Relaxed crystal structures

GeRuO4 (I41md), relaxed in r2SCAN:
{"group": "I4_1md", "cell": {"a": 6.305, "c": 6.013}, "sites": [["Ru", "4a", 0, 0, 0], ["Ge", "4a", 0, 0, 0.4987], ["O", "8b", 0, 0.3079, -0.0068], ["O", "8b", 0, 0.3049, 0.5126]]}

GeRuO4 (P21/c), relaxed in r2SCAN:
{"group": "P2_1/c", "cell": {"a": 5.381, "b": 4.468, "c": 5.354, "beta": 111.9}, "sites": [["Ru", "2a", 0, 0, 0], ["Ge", "2d", 0.5, 0, 0.5], ["O", "4e", 0.8392, 0.3138, 0.1416], ["O", "4e", 0.3568, 0.3006, 0.6653]]}

TiRuO4 (I41/a), relaxed in r2SCAN:
{"group": "I4_1/a", "origin": 2, "cell": {"a": 9.223, "c": 5.941}, "sites": [["Ru", "8c", 0, 0, 0], ["Ti", "8d", 0, 0, 0.5], ["O", "16f", 0.1484, 0.1499, -0.0031], ["O", "16f", 0.1513, 0.1497, 0.5072]]}

MnRuO4 (I41md), relaxed in r2SCAN:
{"group": "I4_1md", "cell": {"a": 6.336, "c": 5.91}, "sites": [["Ru", "4a", 0, 0, 0], ["Mn", "4a", 0, 0, 0.4979], ["O", "8b", 0, 0.3044, -0.0085], ["O", "8b", 0, 0.3018, 0.5091]]}

AlRuO4 (I41md), relaxed in r2SCAN+U:
{"group": "I4_1md", "cell": {"a": 6.341, "c": 5.855}, "sites": [["Ru", "4a", 0, 0, 0], ["Al", "4a", 0, 0, 0.4877], ["O", "8b", 0, 0.3082, -0.0125], ["O", "8b", 0, 0.3023, 0.496]]}

AlRuO4 (P2/c), relaxed in r2SCAN:
{"group": "P2/c", "cell": {"a": 4.349, "b": 5.445, "c": 4.881, "beta": 90.64}, "sites": [["Ru", "2e", 0, 0.157, 0.25], ["Al", "2f", 0.5, 0.6443, 0.25], ["O", "4g", 0.2394, 0.121, 0.9179], ["O", "4g", 0.2713, 0.3855, 0.419]]}
